Relaxed structures: Au on AlGaAs2(001)

The contact is strained to fit the semiconductor's face, in one or more orientations, and the learned potential PET-MAD chose the terminations. DFT then relaxed each cell, with the semiconductor's middle held.

A periodic cell with two interfaces (20 Al, 32 As, 56 Au and 16 Ga atoms), relaxed in r2SCAN:
124
Lattice="8.0294 0 0 0 8.0294 0 4.0203 3.9936 39.6716" pbc="T T T"
As 2.007 0 0
As 6.022 0 0
As 2.007 4.015 0
As 6.022 4.015 0
Al 2.007 2.007 1.411
Al 6.022 2.007 1.411
Al 2.007 6.022 1.411
Al 6.022 6.022 1.411
As 4.015 2.007 2.822
As 8.029 2.007 2.822
As 4.015 6.022 2.822
As 8.029 6.022 2.822
Ga 4.015 4.015 4.245
Ga 8.029 4.015 4.245
Ga 4.015 8.029 4.245
Ga 8.029 8.029 4.245
As 2.007 4.012 5.662
As 6.022 4.012 5.662
As 2.007 8.027 5.662
As 6.022 8.027 5.662
Al 2.007 2.004 7.079
Al 6.022 2.004 7.078
Al 2.007 6.019 7.078
Al 6.022 6.019 7.078
As 4.014 2.002 8.489
As 8.029 2.002 8.489
As 4.014 6.017 8.489
As 8.029 6.017 8.489
Ga 4.013 4.009 9.91
Ga 8.028 4.009 9.91
Ga 4.013 8.024 9.91
Ga 8.028 8.024 9.91
As 2.006 4.006 11.332
As 6.021 4.006 11.332
As 2.006 8.021 11.332
As 6.021 8.021 11.332
Al 2.006 1.998 12.819
Al 6.02 1.998 12.819
Al 2.006 6.012 12.819
Al 6.02 6.012 12.819
Au 4.013 1.995 14.397
Au 8.027 1.995 14.397
Au 4.013 6.009 14.397
Au 8.027 6.009 14.397
Au 2.005 4.002 14.703
Au 6.02 4.002 14.703
Au 2.005 8.017 14.703
Au 6.02 8.017 14.703
Au 2.009 1.994 16.812
Au 6.024 1.994 16.812
Au 2.009 6.009 16.812
Au 6.023 6.009 16.812
Au 4.016 4.002 16.863
Au 8.03 4.002 16.863
Au 4.016 8.017 16.862
Au 8.03 8.016 16.862
Au 4.018 1.993 19.035
Au 8.033 1.993 19.035
Au 2.011 4.001 19.016
Au 6.025 4.001 19.016
Au 4.018 6.008 19.035
Au 8.033 6.008 19.035
Au 2.011 8.015 19.016
Au 6.025 8.015 19.016
Au 4.019 4 21.222
Au 8.034 4 21.222
Au 6.027 6.008 21.222
Au 10.041 6.008 21.222
Au 4.019 8.015 21.222
Au 8.034 8.015 21.222
Au 6.027 10.022 21.222
Au 10.041 10.022 21.222
Au 6.028 4 23.413
Au 10.042 4 23.413
Au 4.02 6.007 23.432
Au 8.035 6.007 23.432
Au 6.028 8.014 23.413
Au 10.042 8.014 23.413
Au 4.02 10.022 23.432
Au 8.035 10.022 23.432
Au 4.02 3.999 25.596
Au 8.035 3.999 25.597
Au 6.028 6.006 25.648
Au 10.042 6.006 25.648
Au 4.02 8.013 25.597
Au 8.035 8.013 25.596
Au 6.028 10.021 25.648
Au 10.042 10.021 25.648
Au 4.02 6.003 27.762
Au 8.035 6.004 27.762
Au 4.02 10.019 27.762
Au 8.035 10.018 27.762
Au 6.027 3.996 28.078
Au 10.041 3.996 28.078
Au 6.026 8.011 28.078
Au 10.042 8.011 28.078
Al 6.027 6.003 29.658
Al 10.042 6.003 29.658
Al 6.027 10.018 29.658
Al 10.042 10.018 29.658
As 4.02 6.002 31.148
As 8.035 6.002 31.148
As 4.02 10.017 31.148
As 8.035 10.017 31.148
Ga 4.02 3.995 32.575
Ga 8.035 3.995 32.575
Ga 4.02 8.009 32.575
Ga 8.035 8.009 32.575
As 6.028 3.994 34
As 10.042 3.994 34
As 6.028 8.009 34
As 10.042 8.009 34
Al 6.028 6.001 35.416
Al 10.042 6.001 35.416
Al 6.028 10.016 35.416
Al 10.042 10.016 35.416
As 4.02 6.001 36.827
As 8.035 6.001 36.827
As 4.02 10.016 36.827
As 8.035 10.016 36.827
Ga 4.02 3.994 38.249
Ga 8.035 3.994 38.249
Ga 4.02 8.008 38.249
Ga 8.035 8.008 38.249

A periodic cell with two interfaces (30 Al, 48 As, 72 Au and 25 Ga atoms), relaxed in r2SCAN:
175
Lattice="8.0294 0 0 0 12.0441 0 1.9882 1.6742 37.9303" pbc="T T T"
As 2.007 0 0
As 6.022 0 0
As 2.007 4.015 0
As 6.022 4.015 0
As 2.007 8.029 0
As 6.022 8.029 0
Al 2.007 2.007 1.411
Al 6.022 2.007 1.411
Al 2.007 6.022 1.411
Al 6.022 6.022 1.411
Al 2.007 10.037 1.411
Al 6.022 10.037 1.411
As 4.015 2.007 2.822
As 8.029 2.007 2.822
As 4.015 6.022 2.822
As 8.029 6.022 2.822
As 4.015 10.037 2.822
As 8.029 10.037 2.822
Ga 4.015 4.015 4.245
Ga 8.029 4.015 4.245
Ga 4.015 8.029 4.245
Ga 8.029 8.029 4.245
Ga 4.015 12.044 4.245
Ga 8.029 12.044 4.245
As 2.007 4.005 5.668
As 6.022 4.005 5.668
As 2.007 8.025 5.661
As 6.022 8.025 5.661
As 2.007 12.037 5.665
As 6.022 12.037 5.665
Al 2.005 1.995 7.088
Al 6.02 1.995 7.088
Al 2.005 6.018 7.076
Al 6.02 6.018 7.076
Al 2.005 10.027 7.08
Al 6.019 10.027 7.08
As 4.012 1.987 8.503
As 8.027 1.987 8.503
As 4.012 6.013 8.489
As 8.027 6.013 8.489
As 4.012 10.021 8.495
As 8.027 10.021 8.495
Ga 4.01 4.004 9.911
Ga 8.026 4.004 9.912
Ga 4.01 8.014 9.912
Ga 8.024 8.014 9.912
Ga 4.011 12.018 9.928
Ga 8.025 12.018 9.928
As 2.003 4.003 11.332
As 6.018 4.004 11.329
As 2.002 8.008 11.373
As 6.017 8.011 11.372
As 2.003 11.99 11.365
As 6.018 11.991 11.364
Al 2.001 1.985 12.775
Al 6.015 1.986 12.774
Al 2 5.996 12.826
Al 6.015 5.997 12.821
Al 1.999 9.985 12.886
Al 6.014 9.988 12.886
Au 4.001 8.264 14.011
Au 8.025 8.264 14.011
Au 4 11.061 14.148
Au 8.028 11.061 14.148
Au 4.009 5.338 14.212
Au 8.02 5.338 14.212
Au 4.008 2.131 14.254
Au 8.023 2.132 14.254
Au 2 3.72 15.584
Au 6.014 3.71 15.587
Au 1.999 6.764 15.603
Au 6.014 6.763 15.6
Au 6.013 9.658 15.638
Au 6.014 12.644 15.577
Au 1.999 12.651 15.586
Au 1.998 9.657 15.661
Au 4.005 8.143 17.14
Au 8.021 8.143 17.14
Au 4.005 11.274 17.145
Au 8.021 11.274 17.145
Au 4.007 2.203 17.174
Au 8.019 2.203 17.173
Au 4.013 5.118 17.177
Au 8.014 5.118 17.177
Au 6.012 9.7 18.49
Au 1.998 6.606 18.58
Au 6.013 6.616 18.588
Au 1.998 9.703 18.55
Au 1.998 12.781 18.609
Au 6.012 12.769 18.611
Au 1.998 3.663 18.664
Au 6.013 3.654 18.673
Au 3.992 8.133 20.014
Au 8.034 8.133 20.014
Au 3.992 11.245 20.018
Au 8.033 11.245 20.019
Au 4.016 5.13 20.15
Au 8.009 5.13 20.15
Au 4.016 2.211 20.171
Au 8.009 2.211 20.171
Au 6.012 9.687 21.293
Au 1.998 9.689 21.423
Au 1.998 6.593 21.539
Au 6.012 6.625 21.54
Au 1.998 12.797 21.56
Au 6.013 12.751 21.554
Au 1.997 3.677 21.696
Au 6.012 3.672 21.73
Au 3.979 8.116 22.882
Au 8.046 8.116 22.881
Au 3.971 11.277 22.888
Au 8.054 11.277 22.888
Au 3.974 2.24 23.231
Au 8.05 2.239 23.231
Au 3.976 5.113 23.221
Au 8.047 5.113 23.221
Au 6.012 9.706 24.041
Au 1.998 9.696 24.302
Au 6.011 6.639 24.449
Au 1.997 6.729 24.53
Au 6.011 12.76 24.452
Au 1.997 12.672 24.551
Au 1.996 3.685 24.84
Au 6.01 3.677 24.811
Au 4.043 8.289 25.794
Au 7.981 8.288 25.793
Au 4.047 11.111 25.798
Au 7.977 11.112 25.798
Au 4.003 1.981 26.228
Au 8.012 1.982 26.228
Au 4 5.382 26.226
Au 8.018 5.381 26.226
Ga 6.013 9.697 26.797
Al 3.998 3.679 28.017
Al 8.015 3.679 28.018
Al 4.01 7.152 27.987
Al 8.002 7.152 27.986
Al 4.007 12.255 27.987
Al 8.003 12.254 27.987
As 1.991 7.63 29.337
As 1.99 11.781 29.341
As 6.006 7.608 29.384
As 6.005 11.804 29.384
As 1.991 3.683 29.452
As 6.006 3.685 29.452
Ga 1.99 9.705 30.732
Ga 6.005 9.706 30.765
Ga 1.99 1.679 30.858
Ga 6.005 1.706 30.893
Ga 1.99 5.688 30.856
Ga 6.005 5.661 30.895
As 3.99 9.704 32.2
As 8.018 9.704 32.2
As 3.989 1.675 32.282
As 8.02 1.675 32.282
As 3.988 5.689 32.282
As 8.022 5.689 32.282
Al 3.996 3.681 33.675
Al 8.01 3.681 33.675
Al 3.996 7.696 33.675
Al 8.01 7.696 33.675
Al 3.996 11.711 33.675
Al 8.01 11.711 33.675
As 1.988 3.681 35.086
As 6.003 3.681 35.086
As 1.988 7.696 35.086
As 6.003 7.696 35.086
As 1.988 11.711 35.086
As 6.003 11.711 35.086
Ga 1.988 1.674 36.508
Ga 6.003 1.674 36.508
Ga 1.988 5.689 36.508
Ga 6.003 5.689 36.508
Ga 1.988 9.704 36.508
Ga 6.003 9.704 36.508

A periodic cell with two interfaces (15 Al, 24 As, 31 Au and 13 Ga atoms), relaxed in r2SCAN:
83
Lattice="4.0147 4.0147 0 -8.0294 4.0147 0 -2.5743 -1.3417 36.4164" pbc="T T T"
As -6.022 4.015 0
As -2.007 4.015 0
As 2.007 4.015 0
Al -2.007 2.007 1.411
Al -6.022 6.022 1.411
Al -2.007 6.022 1.411
As -4.015 2.007 2.822
As 0 2.007 2.822
As -4.015 6.022 2.822
Ga -8.029 4.015 4.245
Ga -4.015 4.015 4.245
Ga 0 4.015 4.245
As -6.021 4.013 5.669
As -2.007 4.01 5.669
As 2.008 4.011 5.666
Al -2 2 7.086
Al -6.025 6.021 7.087
Al -2.002 6.018 7.084
As -4.006 1.988 8.497
As 0.002 2.002 8.512
As -4.013 6.026 8.492
Ga -8.022 4.006 9.936
Ga -4.01 4.009 9.89
Ga 0.003 4.006 9.944
As -5.992 3.993 11.333
As -2.028 4.024 11.345
As 2.017 3.992 11.374
Al -2.066 2.016 12.811
Al -5.977 5.971 12.835
Al -2 6.027 12.847
Au -0.034 1.945 14.349
Au -4.02 2.028 14.435
Au -3.99 6.018 14.454
Au 1.923 3.944 14.749
Au -1.925 3.966 14.723
Au -6.072 4.077 14.787
Au -6.004 2.024 16.71
Au -3.945 3.986 16.716
Au -0.899 1.165 16.925
Ga 1.041 3.051 17.009
Au -6.437 4.564 18.024
Au -4.501 6.589 17.993
Au -3.471 1.527 18.094
Au -1.486 3.624 18.152
Au -5.96 2.052 19.618
Au -3.946 4.03 19.621
Au -1.058 1.203 19.738
Au 0.978 3.185 19.672
Au -6.52 4.624 20.933
Au -4.508 6.631 20.927
Au -3.492 1.603 21.383
Au -1.517 3.635 21.365
Au -6.148 2.22 22.441
Au -0.867 0.996 22.525
Au 1.139 3.008 22.486
Au -4.148 4.225 22.452
Au -6.55 4.653 24.221
Au -2.61 0.75 24.684
Au -8.596 2.684 24.726
Au -2.542 4.6 24.691
Au -4.623 2.663 24.856
Au -0.511 2.672 24.855
Al -0.536 0.612 26.375
Al -4.622 4.748 26.365
Al -4.575 0.65 26.488
As -2.54 0.65 27.916
As -6.59 4.684 27.875
As -2.609 4.696 27.904
Ga -6.59 2.686 29.325
Ga -2.576 2.675 29.32
Ga 1.44 2.66 29.334
As -8.595 2.673 30.75
As -4.582 2.672 30.745
As -0.57 2.674 30.747
Al -4.582 0.666 32.161
Al -0.567 0.666 32.161
Al -4.582 4.68 32.161
As -2.574 0.666 33.572
As -6.589 4.68 33.572
As -2.574 4.68 33.572
Ga -6.589 2.673 34.994
Ga -2.574 2.673 34.994
Ga 1.44 2.673 34.994

A periodic cell with two interfaces (25 Al, 40 As, 70 Au and 20 Ga atoms), relaxed in r2SCAN:
155
Lattice="4.0147 8.0294 0 -8.0294 4.0147 0 -3.6084 0.7169 39.8632" pbc="T T T"
As -6.022 4.015 0
As -2.007 4.015 0
As 2.007 4.015 0
As -2.007 8.029 0
As 2.007 8.029 0
Al -2.007 2.007 1.411
Al -6.022 6.022 1.411
Al -2.007 6.022 1.411
Al 2.007 6.022 1.411
Al -2.007 10.037 1.411
As -4.015 2.007 2.822
As 0 2.007 2.822
As -4.015 6.022 2.822
As 0 6.022 2.822
As -4.015 10.037 2.822
Ga -8.029 4.015 4.245
Ga -4.015 4.015 4.245
Ga 0 4.015 4.245
Ga -4.015 8.029 4.245
Ga 0 8.029 4.245
As -6.023 4.011 5.67
As -2.01 4.007 5.664
As -6.024 8.018 5.658
As -2.006 8.034 5.657
As 2.01 8.03 5.665
Al -2.01 2.003 7.088
Al -6.037 6.02 7.084
Al -2.021 6.025 7.056
Al 2.018 6.011 7.059
Al -1.997 10.031 7.084
As -0.003 6.016 8.43
As -4.014 2.037 8.508
As -0.007 1.963 8.509
As -4.021 6.061 8.485
As -4.011 9.986 8.489
Ga -0.024 4.021 9.849
Ga -8.027 3.933 9.915
Ga -4.027 4.084 9.909
Ga 0.011 8.008 9.851
Ga -4.015 8.021 9.974
As -1.997 4.091 11.299
As 1.981 7.924 11.298
As -6.024 4.016 11.356
As -6.089 8.02 11.352
As -1.949 8.015 11.361
Al -2.011 1.99 12.59
Al -6.533 6.024 12.748
Al -1.51 10.032 12.729
Al 1.695 5.96 12.874
Al -1.723 6.05 12.883
Au -3.623 2.114 14.449
Au -0.159 4.62 14.472
Au -8.444 5.826 14.453
Au 0.121 7.334 14.501
Au -3.006 4.933 14.748
Au -2.687 7.737 14.742
Au -5.409 8.174 14.702
Au -5.05 10.998 14.762
Au -5.687 5.356 14.955
Au -2.383 10.559 14.955
Au -1.787 3.305 16.764
Au 1.761 8.604 16.776
Au -7.049 7.032 16.945
Au -1.016 8.887 16.934
Au -4.589 3.696 17.004
Au -7.488 4.195 17.017
Au -1.417 6.102 16.995
Au -6.649 9.812 16.985
Au -4.219 6.567 17.09
Au -3.855 9.354 17.088
Au -3.407 2.115 19.075
Au -0.222 4.538 19.137
Au -8.663 5.779 19.086
Au 0.194 7.359 19.123
Au -3.018 4.913 19.15
Au -5.846 5.354 19.167
Au -2.615 7.75 19.19
Au -5.452 8.16 19.2
Au -2.212 10.577 19.161
Au -5.041 10.997 19.158
Au -2.211 0.541 21.286
Au -1.815 3.337 21.297
Au -4.624 3.743 21.316
Au -7.438 4.153 21.328
Au -1.425 6.143 21.331
Au -7.04 6.951 21.346
Au -1.017 8.96 21.301
Au -6.64 9.765 21.336
Au -4.234 6.547 21.375
Au -3.837 9.363 21.358
Au -3.412 2.147 23.455
Au -6.228 2.545 23.494
Au -0.207 4.535 23.518
Au -3.028 4.947 23.523
Au -8.608 5.756 23.491
Au 0.188 7.341 23.465
Au -2.65 7.746 23.519
Au -5.027 10.956 23.503
Au -5.81 5.362 23.56
Au -5.463 8.136 23.581
Au -7.375 4.191 25.647
Au -10.248 4.562 25.571
Au -0.991 8.932 25.583
Au -1.754 3.337 25.663
Au -4.54 3.74 25.717
Au -1.455 6.128 25.673
Au -3.866 9.31 25.658
Au -6.702 9.753 25.733
Au -4.257 6.508 25.896
Au -6.984 6.985 25.909
Au -6.211 2.371 27.712
Au -5.023 11.118 27.71
Au -3.384 2.096 27.947
Au -8.607 5.761 27.911
Au 0.186 7.398 27.94
Au -2.631 7.721 27.915
Au -2.955 4.877 28.173
Au -5.765 5.129 28.226
Au -5.465 8.348 28.225
Au -8.272 8.617 28.219
Al -1.632 3.029 29.804
Al -1.548 6.444 29.797
Al -5.616 3.225 29.938
Al -5.617 10.268 29.933
Al -5.61 6.734 30.083
As -3.604 2.782 31.314
As -7.62 10.697 31.324
As -3.607 10.752 31.324
As -3.515 6.721 31.378
As -7.704 6.754 31.382
Ga 0.41 8.749 32.709
Ga -7.69 4.723 32.772
Ga -3.605 4.748 32.822
Ga -7.623 8.733 32.825
Ga -3.536 8.752 32.77
As -9.669 4.73 34.192
As -5.651 4.729 34.185
As -1.601 4.731 34.228
As -5.576 8.747 34.184
As -1.557 8.748 34.191
Al -5.616 2.724 35.608
Al -9.63 6.739 35.608
Al -5.616 6.739 35.608
Al -1.601 6.739 35.608
Al -5.616 10.754 35.608
As -3.608 2.724 37.019
As -7.623 6.739 37.019
As -3.608 6.739 37.019
As -7.623 10.754 37.019
As -3.608 10.754 37.019
Ga -7.623 4.732 38.441
Ga -3.608 4.732 38.441
Ga -7.623 8.746 38.441
Ga -3.608 8.746 38.441
Ga 0.406 8.746 38.441
